Relaxed structures from a DFT study of CH2OH adsorbed on N-terminated ε-TaN(10-11)

They can include metastable forms and reference structures, such as a clean host or a free molecule. Learned potentials proposed many of the starting structures, and made any amorphous part.

A slab (CH3N48OTa48), relaxed in rev-vdW-DF2 with the first 56 atoms held:
101
Lattice="10.7408 0 0 0 10.4199 0 0 0 25" pbc="T T F"
N 3.712 1.023 6
N 9.083 3.628 6
N 3.712 6.233 6
N 9.083 8.838 6
Ta 5.541 0 6.553
Ta 0.17 2.605 6.553
Ta 5.541 5.21 6.553
Ta 0.17 7.815 6.553
Ta 2.224 0 6.961
N 7.594 0.559 6.961
Ta 7.594 2.605 6.961
N 2.224 3.164 6.961
Ta 2.224 5.21 6.961
N 7.594 5.769 6.961
Ta 7.594 7.815 6.961
N 2.224 8.374 6.961
Ta 9.648 0 7.369
Ta 4.277 2.605 7.369
Ta 9.648 5.21 7.369
Ta 4.277 7.815 7.369
N 0.735 1.023 7.922
N 6.106 3.628 7.922
N 0.735 6.233 7.922
N 6.106 8.838 7.922
N 5.292 1.023 8.447
N 10.662 3.628 8.447
N 5.292 6.233 8.447
N 10.662 8.838 8.447
Ta 7.12 0 9
Ta 1.75 2.605 9
Ta 7.12 5.21 9
Ta 1.75 7.815 9
Ta 3.803 0 9.408
N 9.174 0.559 9.408
Ta 9.174 2.605 9.408
N 3.803 3.164 9.408
Ta 3.803 5.21 9.408
N 9.174 5.769 9.408
Ta 9.174 7.815 9.408
N 3.803 8.374 9.408
Ta 0.486 0 9.816
Ta 5.857 2.605 9.816
Ta 0.486 5.21 9.816
Ta 5.857 7.815 9.816
N 2.315 1.023 10.369
N 7.685 3.628 10.369
N 2.315 6.233 10.369
N 7.685 8.838 10.369
N 6.872 1.023 10.894
N 1.501 3.628 10.894
N 6.872 6.233 10.894
N 1.501 8.838 10.894
Ta 8.7 0 11.447
Ta 3.33 2.605 11.447
Ta 8.7 5.21 11.447
Ta 3.33 7.815 11.447
Ta 0.019 7.802 11.847
Ta 5.389 10.407 11.849
N 0.006 0.545 11.854
Ta 0.017 2.587 11.85
N 5.37 3.158 11.866
Ta 5.389 5.196 11.854
N 0.02 5.763 11.861
N 5.385 8.367 11.852
Ta 7.424 2.602 12.278
Ta 2.079 5.214 12.275
Ta 7.439 7.819 12.261
Ta 2.063 10.411 12.261
N 3.905 1.021 12.8
N 9.273 3.629 12.801
N 3.901 6.24 12.788
N 9.274 8.835 12.792
N 8.409 1.004 13.344
N 8.424 6.219 13.319
N 3.047 8.814 13.317
N 3.035 3.593 13.402
Ta 10.338 0.009 13.934
Ta 4.95 2.599 13.941
Ta 10.356 5.238 13.934
Ta 4.981 7.807 13.924
Ta 1.458 2.555 14.24
Ta 6.901 5.213 14.249
N 1.627 0.55 14.317
N 6.99 3.196 14.34
N 1.624 5.833 14.294
Ta 1.498 7.833 14.267
N 7.006 8.399 14.312
Ta 6.864 10.403 14.271
Ta 9.099 2.648 14.599
Ta 3.711 5.236 14.646
Ta 9.098 7.842 14.595
Ta 3.728 10.412 14.586
N 5.421 6.185 15.129
N 5.368 0.947 15.166
N 0.025 3.579 15.165
N 10.734 8.791 15.164
C 4.359 3.643 16.238
H 4.078 2.615 16.485
O 3.244 4.555 16.633
H 2.385 4.073 16.68
H 5.224 3.972 16.823

A slab (CH3N48OTa48), relaxed in rev-vdW-DF2 with the first 56 atoms held:
101
Lattice="10.7408 0 0 0 10.4199 0 0 0 25" pbc="T T F"
N 3.712 1.023 6
N 9.083 3.628 6
N 3.712 6.233 6
N 9.083 8.838 6
Ta 5.541 0 6.553
Ta 0.17 2.605 6.553
Ta 5.541 5.21 6.553
Ta 0.17 7.815 6.553
Ta 2.224 0 6.961
N 7.594 0.559 6.961
Ta 7.594 2.605 6.961
N 2.224 3.164 6.961
Ta 2.224 5.21 6.961
N 7.594 5.769 6.961
Ta 7.594 7.815 6.961
N 2.224 8.374 6.961
Ta 9.648 0 7.369
Ta 4.277 2.605 7.369
Ta 9.648 5.21 7.369
Ta 4.277 7.815 7.369
N 0.735 1.023 7.922
N 6.106 3.628 7.922
N 0.735 6.233 7.922
N 6.106 8.838 7.922
N 5.292 1.023 8.447
N 10.662 3.628 8.447
N 5.292 6.233 8.447
N 10.662 8.838 8.447
Ta 7.12 0 9
Ta 1.75 2.605 9
Ta 7.12 5.21 9
Ta 1.75 7.815 9
Ta 3.803 0 9.408
N 9.174 0.559 9.408
Ta 9.174 2.605 9.408
N 3.803 3.164 9.408
Ta 3.803 5.21 9.408
N 9.174 5.769 9.408
Ta 9.174 7.815 9.408
N 3.803 8.374 9.408
Ta 0.486 0 9.816
Ta 5.857 2.605 9.816
Ta 0.486 5.21 9.816
Ta 5.857 7.815 9.816
N 2.315 1.023 10.369
N 7.685 3.628 10.369
N 2.315 6.233 10.369
N 7.685 8.838 10.369
N 6.872 1.023 10.894
N 1.501 3.628 10.894
N 6.872 6.233 10.894
N 1.501 8.838 10.894
Ta 8.7 0 11.447
Ta 3.33 2.605 11.447
Ta 8.7 5.21 11.447
Ta 3.33 7.815 11.447
Ta 0.007 2.599 11.829
N 5.38 3.16 11.845
Ta 0.014 7.809 11.843
N 0.007 0.56 11.852
Ta 5.384 5.203 11.854
N 0.019 5.769 11.858
N 5.382 8.366 11.854
Ta 5.393 10.405 11.851
Ta 2.067 0.004 12.268
Ta 7.439 2.603 12.265
Ta 2.072 5.206 12.281
Ta 7.437 7.809 12.261
N 3.906 1.022 12.789
N 9.275 3.627 12.785
N 3.899 6.242 12.797
N 9.27 8.84 12.79
N 8.415 0.997 13.343
N 8.415 6.211 13.333
N 3.044 8.816 13.321
N 3.063 3.583 13.407
Ta 10.351 0.032 13.933
Ta 5.009 2.63 13.901
Ta 10.352 5.242 13.932
Ta 4.979 7.838 13.929
Ta 6.856 0 14.264
N 1.653 0.566 14.346
N 7.022 3.198 14.32
Ta 6.86 5.21 14.258
N 1.612 5.86 14.283
Ta 1.477 7.847 14.261
N 7.004 8.411 14.314
Ta 1.485 2.568 14.364
Ta 9.109 2.65 14.59
Ta 9.092 7.855 14.592
Ta 3.753 10.418 14.577
Ta 3.744 5.226 14.655
N 5.359 1.002 15.16
N 10.707 3.634 15.189
N 5.384 6.199 15.155
N 10.723 8.811 15.165
C 2.515 2.995 16.382
H 1.833 4.881 16.415
O 2.734 4.489 16.458
H 3.503 2.582 16.625
H 1.828 2.745 17.207

A slab (CH3N48OTa48), relaxed in rev-vdW-DF2 with the first 56 atoms held:
101
Lattice="10.7408 0 0 0 10.4199 0 0 0 25" pbc="T T F"
N 3.712 1.023 6
N 9.083 3.628 6
N 3.712 6.233 6
N 9.083 8.838 6
Ta 5.541 0 6.553
Ta 0.17 2.605 6.553
Ta 5.541 5.21 6.553
Ta 0.17 7.815 6.553
Ta 2.224 0 6.961
N 7.594 0.559 6.961
Ta 7.594 2.605 6.961
N 2.224 3.164 6.961
Ta 2.224 5.21 6.961
N 7.594 5.769 6.961
Ta 7.594 7.815 6.961
N 2.224 8.374 6.961
Ta 9.648 0 7.369
Ta 4.277 2.605 7.369
Ta 9.648 5.21 7.369
Ta 4.277 7.815 7.369
N 0.735 1.023 7.922
N 6.106 3.628 7.922
N 0.735 6.233 7.922
N 6.106 8.838 7.922
N 5.292 1.023 8.447
N 10.662 3.628 8.447
N 5.292 6.233 8.447
N 10.662 8.838 8.447
Ta 7.12 0 9
Ta 1.75 2.605 9
Ta 7.12 5.21 9
Ta 1.75 7.815 9
Ta 3.803 0 9.408
N 9.174 0.559 9.408
Ta 9.174 2.605 9.408
N 3.803 3.164 9.408
Ta 3.803 5.21 9.408
N 9.174 5.769 9.408
Ta 9.174 7.815 9.408
N 3.803 8.374 9.408
Ta 0.486 0 9.816
Ta 5.857 2.605 9.816
Ta 0.486 5.21 9.816
Ta 5.857 7.815 9.816
N 2.315 1.023 10.369
N 7.685 3.628 10.369
N 2.315 6.233 10.369
N 7.685 8.838 10.369
N 6.872 1.023 10.894
N 1.501 3.628 10.894
N 6.872 6.233 10.894
N 1.501 8.838 10.894
Ta 8.7 0 11.447
Ta 3.33 2.605 11.447
Ta 8.7 5.21 11.447
Ta 3.33 7.815 11.447
Ta 0.02 7.801 11.848
Ta 5.389 10.407 11.85
N 0.007 0.547 11.855
Ta 0.018 2.588 11.853
N 5.371 3.159 11.862
Ta 5.39 5.197 11.852
N 0.018 5.761 11.861
N 5.384 8.366 11.855
Ta 7.424 2.601 12.275
Ta 2.078 5.212 12.272
Ta 7.44 7.82 12.261
Ta 2.063 10.414 12.264
N 3.906 1.022 12.8
N 9.27 3.627 12.799
N 3.899 6.235 12.79
N 9.276 8.835 12.792
N 8.409 1.001 13.34
N 8.425 6.22 13.319
N 3.047 8.815 13.32
N 3.032 3.59 13.392
Ta 10.34 0.011 13.935
Ta 4.954 2.602 13.937
Ta 10.356 5.234 13.934
Ta 4.979 7.81 13.928
Ta 6.902 5.213 14.246
N 1.627 0.564 14.321
Ta 1.46 2.57 14.253
N 6.992 3.195 14.331
N 1.628 5.82 14.299
Ta 1.502 7.824 14.271
N 7.007 8.403 14.312
Ta 6.865 10.406 14.273
Ta 9.094 2.643 14.599
Ta 3.708 5.23 14.637
Ta 9.101 7.843 14.595
Ta 3.73 10.416 14.589
N 5.429 6.188 15.129
N 5.367 0.954 15.169
N -0.001 3.581 15.157
N 0 8.789 15.163
C 4.478 3.656 16.245
H 4.073 2.696 16.577
H 5.458 3.853 16.696
O 3.507 4.689 16.72
H 3.983 5.345 17.268

A slab (CH3N48OTa48), relaxed in rev-vdW-DF2 with the first 56 atoms held:
101
Lattice="10.7408 0 0 0 10.4199 0 0 0 25" pbc="T T F"
N 3.712 1.023 6
N 9.083 3.628 6
N 3.712 6.233 6
N 9.083 8.838 6
Ta 5.541 0 6.553
Ta 0.17 2.605 6.553
Ta 5.541 5.21 6.553
Ta 0.17 7.815 6.553
Ta 2.224 0 6.961
N 7.594 0.559 6.961
Ta 7.594 2.605 6.961
N 2.224 3.164 6.961
Ta 2.224 5.21 6.961
N 7.594 5.769 6.961
Ta 7.594 7.815 6.961
N 2.224 8.374 6.961
Ta 9.648 0 7.369
Ta 4.277 2.605 7.369
Ta 9.648 5.21 7.369
Ta 4.277 7.815 7.369
N 0.735 1.023 7.922
N 6.106 3.628 7.922
N 0.735 6.233 7.922
N 6.106 8.838 7.922
N 5.292 1.023 8.447
N 10.662 3.628 8.447
N 5.292 6.233 8.447
N 10.662 8.838 8.447
Ta 7.12 0 9
Ta 1.75 2.605 9
Ta 7.12 5.21 9
Ta 1.75 7.815 9
Ta 3.803 0 9.408
N 9.174 0.559 9.408
Ta 9.174 2.605 9.408
N 3.803 3.164 9.408
Ta 3.803 5.21 9.408
N 9.174 5.769 9.408
Ta 9.174 7.815 9.408
N 3.803 8.374 9.408
Ta 0.486 0 9.816
Ta 5.857 2.605 9.816
Ta 0.486 5.21 9.816
Ta 5.857 7.815 9.816
N 2.315 1.023 10.369
N 7.685 3.628 10.369
N 2.315 6.233 10.369
N 7.685 8.838 10.369
N 6.872 1.023 10.894
N 1.501 3.628 10.894
N 6.872 6.233 10.894
N 1.501 8.838 10.894
Ta 8.7 0 11.447
Ta 3.33 2.605 11.447
Ta 8.7 5.21 11.447
Ta 3.33 7.815 11.447
Ta 0.019 2.592 11.85
Ta 5.39 10.406 11.848
N 0.014 0.551 11.855
N 5.377 3.153 11.855
Ta 5.388 5.194 11.853
N 0 5.763 11.862
Ta 0.02 7.801 11.852
N 5.389 8.366 11.86
Ta 2.069 0.005 12.261
Ta 7.433 2.599 12.264
Ta 2.053 5.206 12.275
Ta 7.449 7.817 12.272
N 3.906 1.021 12.792
N 9.277 3.627 12.8
N 3.9 6.232 12.799
N 9.269 8.84 12.79
N 8.417 1 13.321
N 3.038 3.606 13.34
N 3.054 8.825 13.319
N 8.402 6.196 13.392
Ta 4.97 2.616 13.935
Ta 10.324 5.207 13.937
Ta 4.986 7.839 13.934
Ta 10.349 10.415 13.928
Ta 1.531 7.818 14.246
Ta 6.872 0.009 14.271
N 1.637 0.588 14.313
Ta 1.494 2.591 14.273
N 6.997 3.17 14.321
Ta 6.83 5.175 14.253
N 1.621 5.8 14.332
N 6.998 8.424 14.299
Ta 3.731 0.029 14.595
Ta 9.1 2.601 14.589
Ta 3.723 5.248 14.599
Ta 9.078 7.835 14.637
N 0.059 8.793 15.129
N 5.37 0.975 15.163
N 10.737 3.56 15.169
N 5.37 6.186 15.157
C 9.847 6.266 16.247
H 9.442 5.306 16.577
H 0.087 6.462 16.696
O 8.876 7.299 16.721
H 9.351 7.956 17.268

A slab (CH3N48OTa48), relaxed in rev-vdW-DF2 with the first 56 atoms held:
101
Lattice="10.7408 0 0 0 10.4199 0 0 0 25" pbc="T T F"
N 3.712 1.023 6
N 9.083 3.628 6
N 3.712 6.233 6
N 9.083 8.838 6
Ta 5.541 0 6.553
Ta 0.17 2.605 6.553
Ta 5.541 5.21 6.553
Ta 0.17 7.815 6.553
Ta 2.224 0 6.961
N 7.594 0.559 6.961
Ta 7.594 2.605 6.961
N 2.224 3.164 6.961
Ta 2.224 5.21 6.961
N 7.594 5.769 6.961
Ta 7.594 7.815 6.961
N 2.224 8.374 6.961
Ta 9.648 0 7.369
Ta 4.277 2.605 7.369
Ta 9.648 5.21 7.369
Ta 4.277 7.815 7.369
N 0.735 1.023 7.922
N 6.106 3.628 7.922
N 0.735 6.233 7.922
N 6.106 8.838 7.922
N 5.292 1.023 8.447
N 10.662 3.628 8.447
N 5.292 6.233 8.447
N 10.662 8.838 8.447
Ta 7.12 0 9
Ta 1.75 2.605 9
Ta 7.12 5.21 9
Ta 1.75 7.815 9
Ta 3.803 0 9.408
N 9.174 0.559 9.408
Ta 9.174 2.605 9.408
N 3.803 3.164 9.408
Ta 3.803 5.21 9.408
N 9.174 5.769 9.408
Ta 9.174 7.815 9.408
N 3.803 8.374 9.408
Ta 0.486 0 9.816
Ta 5.857 2.605 9.816
Ta 0.486 5.21 9.816
Ta 5.857 7.815 9.816
N 2.315 1.023 10.369
N 7.685 3.628 10.369
N 2.315 6.233 10.369
N 7.685 8.838 10.369
N 6.872 1.023 10.894
N 1.501 3.628 10.894
N 6.872 6.233 10.894
N 1.501 8.838 10.894
Ta 8.7 0 11.447
Ta 3.33 2.605 11.447
Ta 8.7 5.21 11.447
Ta 3.33 7.815 11.447
Ta 0.018 2.592 11.845
Ta 5.392 5.191 11.849
N 5.375 8.37 11.844
Ta 5.381 10.415 11.85
N 0.02 0.55 11.862
N 5.384 3.154 11.855
N 0.01 5.768 11.854
Ta 0.023 7.807 11.853
Ta 7.439 2.599 12.263
Ta 2.066 5.211 12.269
Ta 7.433 7.81 12.26
Ta 2.084 10.417 12.284
N 3.897 1.045 12.777
N 9.276 3.627 12.791
N 3.905 6.224 12.79
N 9.267 8.832 12.793
N 8.418 0.998 13.331
N 3.039 3.603 13.333
N 8.412 6.205 13.33
N 3.061 8.798 13.393
Ta 10.354 0.03 13.936
Ta 4.978 2.604 13.925
Ta 10.351 5.231 13.934
Ta 5.002 7.816 13.91
Ta 6.858 10.411 14.246
N 1.618 0.612 14.297
Ta 1.488 2.607 14.262
N 7.004 3.185 14.315
Ta 6.866 5.194 14.264
N 1.641 5.799 14.33
Ta 1.49 7.795 14.338
N 7.006 8.399 14.322
Ta 9.101 2.638 14.592
Ta 3.742 5.225 14.589
Ta 9.08 7.835 14.587
Ta 3.745 10.396 14.707
N 5.394 0.971 15.153
N 0 3.59 15.158
N 5.377 6.186 15.154
N 10.653 8.826 15.177
O 2.124 8.558 16.399
H 1.221 8.902 16.602
C 3.11 9.653 16.701
H 3.902 9.186 17.307
H 2.581 10.373 17.349
